Relaxed structures from a DFT study of gaseous TiCl3(SMe); name: trichloro(methanethiolato)titanium

They can include metastable forms and fragments. An ion may have rearranged or come apart. Learned potentials proposed many of the starting structures.

The neutral form of TiCl3(SMe) (1 C, 3 Cl, 3 H, 1 S and 1 Ti atoms, singlet), relaxed in ωB97X-D3(BJ):
9
pbc="F F F"
Ti -0.448 -1.121 0.789
Cl -0.608 -2.309 -1.033
Cl -2.229 0.112 1.014
Cl -0.032 -2.334 2.527
C 0.599 1.205 -0.769
S 1.286 0.241 0.619
H -0.033 0.594 -1.415
H 1.442 1.569 -1.356
H 0.023 2.041 -0.376

The cation of TiCl3(SMe) (1 C, 3 Cl, 3 H, 1 S and 1 Ti atoms, charge +1, doublet), relaxed in ωB97X-D3(BJ):
9
pbc="F F F"
Ti -0.737 0.755 -1.278
Cl 1.026 1.926 -1.475
Cl -2.566 1.78 -1.566
Cl -0.638 -1.214 -2.073
C 0.71 -0.721 1.296
S -0.725 0.321 1.116
H 1.524 -0.385 0.653
H 0.405 -1.728 0.983
H 1 -0.734 2.345

The anion of TiCl3(SMe) (1 C, 3 Cl, 3 H, 1 S and 1 Ti atoms, charge -1, doublet), relaxed in ωB97X-D3(BJ):
9
pbc="F F F"
Ti -0.583 -1.14 0.821
Cl -0.781 -2.284 -1.152
Cl -2.312 0.294 1.269
Cl -0.263 -2.584 2.574
C 0.742 1.22 -0.81
S 1.287 0.191 0.59
H 0.526 0.598 -1.681
H 1.538 1.922 -1.068
H -0.154 1.783 -0.544

The neutral form of TiCl2(SMe) (1 C, 2 Cl, 3 H, 1 S and 1 Ti atoms, doublet), relaxed in ωB97X-D3(BJ):
8
pbc="F F F"
Ti 0.108 1.207 -1.199
Cl -0.815 2.585 -2.641
Cl 2.294 1.034 -0.888
C -0.22 -1.04 1.026
S -1.344 -0.054 -0.023
H 0.827 -0.794 0.856
H -0.381 -2.093 0.802
H -0.469 -0.845 2.067

The cation of TiCl2(SMe) (1 C, 2 Cl, 3 H, 1 S and 1 Ti atoms, charge +1, singlet), relaxed in ωB97X-D3(BJ):
8
pbc="F F F"
Ti 0.257 -0.812 0.977
Cl 1.034 -1.15 2.911
Cl 0.706 -2.334 -0.438
C -0.486 0.837 -0.78
S 0.935 1.118 0.323
H -0.167 0.58 -1.788
H -1.1 1.737 -0.76
H -1.18 0.024 -0.444

The anion of TiCl2(SMe) (1 C, 2 Cl, 3 H, 1 S and 1 Ti atoms, charge -1, triplet), relaxed in ωB97X-D3(BJ):
8
pbc="F F F"
Ti 0.657 -1.223 1.112
Cl -1.473 -2.222 1.167
Cl 2.22 -1.157 2.851
C -0.387 1.006 -1.023
S 1.032 -0.142 -0.978
H -0.56 1.327 -2.053
H -0.195 1.893 -0.415
H -1.294 0.518 -0.66
